Relaxed structures from a DFT study of these cases:
- HfCl4 adsorbed on a full inhibitor layer of bis(dimethylamino)dimethylsilane (bound by SiMe2(NMe2)2 + H* → SiC4H12N* + C2H7N; 2.0 per nm²) on β-Si3N4(0001) with 6.0 OH and 6.0 NH per nm²
- the reaction O-H* + HfCl4 → O-HfCl3* + HCl at a full inhibitor layer of bis(dimethylamino)dimethylsilane (bound by SiMe2(NMe2)2 + H* → SiC4H12N* + C2H7N; 2.0 per nm²) on β-Si3N4(0001) with 6.0 OH and 6.0 NH per nm²
- the reaction O-[C4H12NSi]* + HfCl4 → O-HfCl3* + [C4H12NSi]Cl at a full inhibitor layer of bis(dimethylamino)dimethylsilane (bound by SiMe2(NMe2)2 + H* → SiC4H12N* + C2H7N; 2.0 per nm²) on β-Si3N4(0001) with 6.0 OH and 6.0 NH per nm²
- HfCl4 adsorbed on a full inhibitor layer of bis(dimethylamino)dimethylsilane (bound by SiMe2(NMe2)2 + H* → SiC4H12N* + C2H7N; 2.0 per nm²), less one molecule per cell, on β-Si3N4(0001) with 6.0 OH and 6.0 NH per nm²
- the reaction O-H* + HfCl4 → O-HfCl3* + HCl at a full inhibitor layer of bis(dimethylamino)dimethylsilane (bound by SiMe2(NMe2)2 + H* → SiC4H12N* + C2H7N; 2.0 per nm²), less one molecule per cell, on β-Si3N4(0001) with 6.0 OH and 6.0 NH per nm²
- the reaction O-[C4H12NSi]* + HfCl4 → O-HfCl3* + [C4H12NSi]Cl at a full inhibitor layer of bis(dimethylamino)dimethylsilane (bound by SiMe2(NMe2)2 + H* → SiC4H12N* + C2H7N; 2.0 per nm²), less one molecule per cell, on β-Si3N4(0001) with 6.0 OH and 6.0 NH per nm²

They can include metastable forms and reference structures, such as a clean host or a free molecule. Learned potentials proposed many of the starting structures, and made any amorphous part.

A slab (C8H58N62O9Si47), relaxed in r2SCAN+rVV10 with the first 60 atoms held:
184
Lattice="13.1581 0 0 -6.5791 11.3953 0 0 0 25" pbc="T T F"
H 10.907 0.976 6
H 6.859 1.361 6
H 1.971 1.461 6
H 4.328 4.775 6
H 0.28 5.159 6
H 8.55 5.26 6
H -2.251 8.573 6
H 6.859 8.958 6
H 1.971 9.058 6
H 4.546 1.866 6.36
H -0.657 2.727 6.36
H 9.269 3.005 6.359
H -2.033 5.664 6.36
H 5.922 6.525 6.36
H 2.689 6.803 6.359
H 4.546 9.463 6.36
H -0.657 10.323 6.36
H -3.89 10.602 6.359
N 8.772 0 7.197
Si 10.487 0.212 7.197
Si 7.731 1.379 7.197
Si 1.52 2.207 7.197
N -0.203 2.392 7.197
N 4.609 2.426 7.197
N 8.752 2.779 7.197
N 2.193 3.798 7.197
Si 3.908 4.011 7.197
Si 1.152 5.177 7.197
Si 8.099 6.006 7.197
N -1.97 6.225 7.197
N 6.376 6.191 7.197
N 2.173 6.577 7.197
N -4.386 7.597 7.197
Si -2.672 7.809 7.197
Si 7.731 8.975 7.197
Si 1.52 9.804 7.197
N -0.203 9.989 7.197
N 4.609 10.023 7.197
N -4.406 10.375 7.197
N 4.386 0 8.649
N 10.985 1.02 8.649
N 1.97 1.372 8.649
N 6.783 1.406 8.649
Si 5.059 1.591 8.649
Si -1.152 2.42 8.649
Si 9.251 3.586 8.649
N -2.193 3.799 8.649
N 4.406 4.818 8.649
N 0.203 5.205 8.649
N 8.549 5.171 8.649
Si -1.52 5.389 8.649
Si 5.427 6.218 8.649
Si 2.672 7.384 8.649
N 4.386 7.597 8.649
N -2.173 8.617 8.649
N 1.97 8.969 8.649
N 6.782 9.003 8.649
Si 5.059 9.188 8.649
Si -1.152 10.017 8.649
Si -3.908 11.183 8.649
Si 10.489 0.198 10.098
Si 7.738 1.39 10.096
Si 1.508 2.209 10.095
N -0.219 2.389 10.097
N 4.615 2.413 10.103
N 8.763 2.79 10.096
N 2.19 3.8 10.12
Si 3.91 4.002 10.104
Si 1.16 5.19 10.098
Si 8.088 6.009 10.094
N -1.961 6.208 10.101
N 6.361 6.191 10.098
N 2.186 6.588 10.096
N -4.383 7.598 10.117
Si -2.664 7.795 10.098
Si 7.74 8.985 10.102
Si 1.503 9.804 10.097
N -0.222 9.998 10.099
N 4.617 10.007 10.102
N -4.391 10.387 10.101
N 2.189 11.393 10.12
N 10.968 1.007 11.549
N 1.969 1.383 11.54
N 6.796 1.433 11.55
N 0.22 5.227 11.55
N 8.555 5.184 11.535
N -2.159 8.594 11.549
N 1.938 8.966 11.546
Si 5.075 1.595 11.569
Si -1.161 2.398 11.561
Si 9.252 3.608 11.551
N 4.402 4.8 11.56
Si -1.5 5.381 11.564
Si 5.422 6.201 11.565
Si 2.669 7.4 11.557
N 6.804 9.016 11.555
Si 5.085 9.181 11.567
Si -1.164 10.005 11.562
Si -3.914 11.199 11.563
N 4.387 0.003 11.673
N -2.189 3.794 11.659
N 4.387 7.594 11.659
N -0.143 2.402 12.922
N 6.449 6.201 12.92
N 4.572 10.055 12.945
Si 10.474 0.216 13.007
Si 7.735 1.359 13.007
Si 1.538 2.216 13.003
N 4.578 2.453 12.992
N 8.764 2.734 12.962
Si 3.901 4.036 13.033
Si 1.146 5.143 13.016
Si 8.129 6.019 13.002
N -2.002 6.241 12.974
N 2.173 6.527 12.961
Si -2.681 7.82 13.016
Si 7.717 8.948 13.035
Si 1.54 9.81 13.009
N -0.166 10.017 12.968
N -4.408 10.332 12.977
N -4.374 7.599 13.145
N 2.188 11.392 13.141
N 2.2 3.793 13.158
H 4.079 1.829 13.629
H 9.546 2.642 13.607
H -2.483 5.62 13.625
H 2.951 6.448 13.613
H -3.624 10.218 13.62
H -0.466 10.739 13.623
H -0.582 2.788 13.748
H 4.31 9.439 13.708
H 5.987 6.479 13.776
H 1.883 0.407 14.152
H 6.006 1.952 14.19
H 8.458 4.22 14.17
H -0.559 5.768 14.221
H 1.854 8.022 14.214
H -1.298 9.013 14.21
O 10.935 1.086 14.3
O 6.756 1.34 14.316
O 2.046 1.359 14.305
O 4.374 4.931 14.3
O 0.185 5.152 14.338
O 8.652 5.166 14.3
O -2.21 8.692 14.317
O 2.03 8.973 14.326
O 6.789 8.919 14.372
H 6.314 9.727 14.643
Si 11.229 0.913 15.915
H 0.1 2.343 15.907
Si 4.305 5.01 15.966
H 1.991 5.955 15.983
H 6.201 6.604 16.025
H 3.226 7.217 15.98
H 3.734 9.625 16.039
H -1.364 3.291 16.161
H 6.793 4.967 16.185
N 5.484 10.804 16.214
H 4.674 1.558 16.282
H 8.891 0.195 16.355
C -0.867 2.349 16.411
C 2.968 6.234 16.384
H 5.213 8.729 16.415
H 5.931 2.785 16.491
C 5.98 5.633 16.479
H 0.811 0.232 16.586
H 9.096 1.921 16.607
H 2.325 2.189 16.629
C 4.665 9.657 16.608
N 3.963 3.506 16.695
C 9.571 0.948 16.759
C 4.953 2.459 16.846
H 7.281 9.875 16.78
C 6.752 10.819 16.943
H 1.909 3.871 16.958
C 2.649 3.095 17.151
H -0.677 2.355 17.487
H 2.866 6.349 17.466
H 6.025 5.762 17.563
H 4.408 9.676 17.677
H 9.657 0.786 17.836
H 5.063 2.162 17.898
H 6.61 10.941 18.027
H 2.654 2.886 18.23

A slab (C8Cl4H58HfN62O9Si47), relaxed in r2SCAN+rVV10 with the first 60 atoms held:
189
Lattice="13.1581 0 0 -6.5791 11.3953 0 0 0 27.5" pbc="T T F"
H 10.907 0.976 6
H 6.859 1.361 6
H 1.971 1.461 6
H 4.328 4.775 6
H 0.28 5.159 6
H 8.55 5.26 6
H -2.251 8.573 6
H 6.859 8.958 6
H 1.971 9.058 6
H 4.546 1.866 6.36
H -0.657 2.727 6.36
H 9.269 3.005 6.359
H -2.033 5.664 6.36
H 5.922 6.525 6.36
H 2.689 6.803 6.359
H 4.546 9.463 6.36
H -0.657 10.323 6.36
H -3.89 10.602 6.359
N 8.772 0 7.197
Si 10.487 0.212 7.197
Si 7.731 1.379 7.197
Si 1.52 2.207 7.197
N -0.203 2.392 7.197
N 4.609 2.426 7.197
N 8.752 2.779 7.197
N 2.193 3.798 7.197
Si 3.908 4.011 7.197
Si 1.152 5.177 7.197
Si 8.099 6.006 7.197
N -1.97 6.225 7.197
N 6.376 6.191 7.197
N 2.173 6.577 7.197
N -4.386 7.597 7.197
Si -2.672 7.809 7.197
Si 7.731 8.975 7.197
Si 1.52 9.804 7.197
N -0.203 9.989 7.197
N 4.609 10.023 7.197
N -4.406 10.375 7.197
N 4.386 0 8.649
N 10.985 1.02 8.649
N 1.97 1.372 8.649
N 6.783 1.406 8.649
Si 5.059 1.591 8.649
Si -1.152 2.42 8.649
Si 9.251 3.586 8.649
N -2.193 3.799 8.649
N 4.406 4.818 8.649
N 0.203 5.205 8.649
N 8.549 5.171 8.649
Si -1.52 5.389 8.649
Si 5.427 6.218 8.649
Si 2.672 7.384 8.649
N 4.386 7.597 8.649
N -2.173 8.617 8.649
N 1.97 8.969 8.649
N 6.782 9.003 8.649
Si 5.059 9.188 8.649
Si -1.152 10.017 8.649
Si -3.908 11.183 8.649
N 8.769 0.001 10.12
Si 10.489 0.201 10.1
Si 7.741 1.394 10.095
Si 1.51 2.209 10.091
N -0.217 2.381 10.096
N 4.624 2.418 10.099
N 8.761 2.795 10.099
N 2.199 3.797 10.112
Si 3.916 4.003 10.101
Si 1.157 5.178 10.099
Si 8.082 6.008 10.1
N -1.962 6.208 10.101
N 6.356 6.196 10.099
N 2.179 6.586 10.103
N 8.769 7.598 10.116
Si -2.669 7.795 10.095
Si 7.739 8.988 10.099
Si 1.508 9.805 10.099
N -0.217 9.991 10.098
N 4.613 10.01 10.1
N -4.39 10.386 10.093
N 1.984 1.382 11.526
N 0.215 5.151 11.544
N 8.537 5.188 11.55
N -2.186 8.611 11.537
Si -3.9 11.201 11.546
N 10.974 0.998 11.558
N 6.802 1.43 11.552
Si 5.082 1.594 11.559
Si -1.159 2.397 11.56
Si 9.248 3.618 11.558
N 4.409 4.808 11.559
Si -1.499 5.373 11.562
Si 5.418 6.219 11.57
Si 2.658 7.39 11.572
N 1.952 8.979 11.559
N 6.802 9.043 11.553
Si 5.081 9.187 11.563
Si -1.171 10 11.551
N 4.397 0.007 11.655
N 10.965 3.784 11.652
N 4.379 7.608 11.655
N -0.134 2.361 12.919
N 6.435 6.239 12.931
N -1.976 6.269 12.923
N 2.13 6.512 12.936
Si 10.471 0.229 13.019
Si 7.736 1.372 13.007
Si 1.549 2.2 12.991
N 4.588 2.449 12.975
N 8.751 2.745 12.961
Si 3.9 4.026 13.011
Si 1.138 5.132 13.008
Si 8.125 6.029 13.023
Si -2.674 7.806 13.006
Si 7.741 8.963 13.017
Si 1.52 9.82 12.998
N -0.178 10.024 12.964
N 4.57 10.047 12.982
N -4.379 10.339 12.959
N 2.206 3.781 13.144
N -4.371 7.612 13.15
N 8.763 0.001 13.153
H 4.095 1.826 13.616
H 9.512 2.711 13.633
H 4.121 9.394 13.622
H -3.589 10.218 13.592
H -0.491 10.749 13.608
H 6.024 6.718 13.726
H -0.6 2.621 13.778
H -1.86 5.777 13.801
H 2.336 6.989 13.808
H 1.902 0.395 14.135
H 6.021 1.956 14.237
H -1.263 8.942 14.198
H 6.04 9.602 14.208
O 10.929 1.102 14.311
O 2.067 1.347 14.29
O 6.773 1.343 14.339
H 8.35 4.27 14.285
O 0.152 5.13 14.326
O -2.187 8.662 14.314
O 2.005 8.927 14.294
O 6.793 9.003 14.34
O 4.402 4.79 14.375
O 8.576 5.208 14.358
H 0.602 4.877 15.141
H 2.176 9.412 15.107
H 10.449 3.698 15.743
Cl 4.404 7.583 15.942
Si 10.836 1.24 15.964
H 8.95 2.811 15.973
H -1.999 10.448 16.011
H 2.249 11.247 16.138
H 0.873 2.45 16.222
Hf 4.345 5.252 16.209
H -5.742 11.358 16.23
C 9.995 2.865 16.287
H 3.709 10.232 16.264
Cl 4.256 2.515 16.472
H -0.356 10.865 16.533
C 3.256 11.18 16.564
N 12.37 1.232 16.707
H 5.948 10.521 16.739
H -0.58 3.325 16.764
C 13.134 0.016 16.908
H 7.258 1.534 16.862
C 0.016 2.422 16.907
C -1.311 10.454 16.864
Cl 2.181 5.143 17.154
H -1.157 9.414 17.167
H 9.997 3.123 17.348
Cl 6.292 5.096 17.52
H -3.882 10.745 17.593
H 3.166 11.165 17.651
C 6.995 1.661 17.913
H 0.415 2.453 17.93
H -6.223 11.367 17.937
N -1.855 11.23 17.972
Si 5.18 1.454 18.156
H 7.321 2.653 18.219
C -3.145 10.717 18.404
H 7.529 0.912 18.502
H -3.039 9.677 18.724
H -3.529 11.293 19.246
H 3.347 2.292 19.584
C 4.435 2.262 19.64
H 4.797 3.29 19.707
H 4.725 1.737 20.552

A slab (C4Cl3H46HfN61O9Si46), relaxed in r2SCAN+rVV10 with the first 60 atoms held:
170
Lattice="13.1581 0 0 -6.5791 11.3953 0 0 0 27.5" pbc="T T F"
H 10.907 0.976 6
H 6.859 1.361 6
H 1.971 1.461 6
H 4.328 4.775 6
H 0.28 5.159 6
H 8.55 5.26 6
H -2.251 8.573 6
H 6.859 8.958 6
H 1.971 9.058 6
H 4.546 1.866 6.36
H -0.657 2.727 6.36
H 9.269 3.005 6.359
H -2.033 5.664 6.36
H 5.922 6.525 6.36
H 2.689 6.803 6.359
H 4.546 9.463 6.36
H -0.657 10.323 6.36
H -3.89 10.602 6.359
N 8.772 0 7.197
Si 10.487 0.212 7.197
Si 7.731 1.379 7.197
Si 1.52 2.207 7.197
N -0.203 2.392 7.197
N 4.609 2.426 7.197
N 8.752 2.779 7.197
N 2.193 3.798 7.197
Si 3.908 4.011 7.197
Si 1.152 5.177 7.197
Si 8.099 6.006 7.197
N -1.97 6.225 7.197
N 6.376 6.191 7.197
N 2.173 6.577 7.197
N -4.386 7.597 7.197
Si -2.672 7.809 7.197
Si 7.731 8.975 7.197
Si 1.52 9.804 7.197
N -0.203 9.989 7.197
N 4.609 10.023 7.197
N -4.406 10.375 7.197
N 4.386 0 8.649
N 10.985 1.02 8.649
N 1.97 1.372 8.649
N 6.783 1.406 8.649
Si 5.059 1.591 8.649
Si -1.152 2.42 8.649
Si 9.251 3.586 8.649
N -2.193 3.799 8.649
N 4.406 4.818 8.649
N 0.203 5.205 8.649
N 8.549 5.171 8.649
Si -1.52 5.389 8.649
Si 5.427 6.218 8.649
Si 2.672 7.384 8.649
N 4.386 7.597 8.649
N -2.173 8.617 8.649
N 1.97 8.969 8.649
N 6.782 9.003 8.649
Si 5.059 9.188 8.649
Si -1.152 10.017 8.649
Si -3.908 11.183 8.649
N 8.768 0.001 10.12
Si 10.488 0.202 10.1
Si 7.741 1.394 10.095
Si 1.51 2.207 10.092
N -0.218 2.382 10.1
N 4.624 2.417 10.1
N 8.76 2.795 10.1
N 2.198 3.795 10.112
Si 3.913 4.002 10.097
Si 1.156 5.177 10.098
Si 8.084 6.009 10.1
N -1.963 6.208 10.102
N 6.356 6.194 10.099
N 2.18 6.584 10.102
N 8.769 7.598 10.117
Si -2.669 7.796 10.097
Si 7.74 8.989 10.098
Si 1.508 9.806 10.098
N -0.218 9.989 10.1
N 4.613 10.011 10.1
N -4.389 10.387 10.095
N 1.989 1.383 11.528
N 6.8 1.428 11.548
N 0.209 5.147 11.54
N -2.188 8.612 11.54
N 6.802 9.042 11.55
N 10.968 1.002 11.558
Si 5.082 1.594 11.561
Si -1.162 2.399 11.564
Si 9.244 3.615 11.561
N 4.405 4.812 11.553
N 8.536 5.187 11.551
Si -1.503 5.375 11.565
Si 5.419 6.219 11.568
Si 2.66 7.389 11.569
N 1.958 8.977 11.555
Si 5.082 9.189 11.562
Si -1.168 9.997 11.558
Si -3.898 11.199 11.552
N 4.4 0.006 11.663
N 10.961 3.786 11.656
N 4.381 7.608 11.657
N -0.139 2.343 12.926
N 6.434 6.233 12.934
N -1.97 6.277 12.929
N 2.121 6.515 12.932
Si 10.466 0.232 13.02
Si 7.73 1.367 13.007
Si 1.544 2.196 12.992
N 4.586 2.458 12.976
N 8.739 2.746 12.962
Si 3.883 4.027 12.994
Si 1.129 5.133 13.004
Si 8.127 6.028 13.023
Si -2.676 7.814 13.013
Si 7.741 8.963 13.014
Si 1.528 9.814 12.995
N -0.17 10.008 12.97
N 4.572 10.051 12.979
N -4.383 10.34 12.963
N 2.195 3.781 13.131
N -4.375 7.611 13.147
N 2.181 11.393 13.146
H 4.092 1.834 13.614
H 9.489 2.722 13.648
H 4.112 9.402 13.615
H -3.599 10.221 13.605
H -0.482 10.728 13.621
H 6.044 6.769 13.703
H -0.627 2.492 13.799
H -1.873 5.776 13.804
H 2.273 7.017 13.8
H 1.915 0.419 14.187
H -1.29 8.95 14.25
H 6.035 9.609 14.191
O 10.914 1.096 14.322
O 6.766 1.321 14.332
O 2.081 1.374 14.303
H 6.035 1.958 14.253
H 8.331 4.279 14.317
O 0.163 5.144 14.336
O -2.22 8.681 14.323
O 2.062 8.927 14.287
O 6.773 8.991 14.325
O 4.366 4.808 14.361
O 8.574 5.214 14.365
H 0.571 4.721 15.099
H 2.155 9.423 15.107
H 10.276 3.625 15.822
Si 10.782 1.177 15.982
H 8.825 2.647 16.039
H 0.783 2.431 16.224
Hf 4.484 5.2 16.19
H 3.671 10.145 16.221
H 2.207 11.175 16.154
H -5.796 11.318 16.235
C 9.871 2.754 16.344
Cl 4.932 7.467 16.411
C 3.225 11.089 16.548
N 12.31 1.185 16.735
H -0.68 3.28 16.789
H 5.907 10.479 16.778
C -0.063 2.389 16.923
C 6.514 11.372 16.928
Cl 6.098 3.818 17.119
Cl 2.382 4.786 17.101
H 9.871 2.982 17.412
H 3.16 11.053 17.637
H 0.353 2.426 17.938
H -6.242 11.335 17.948
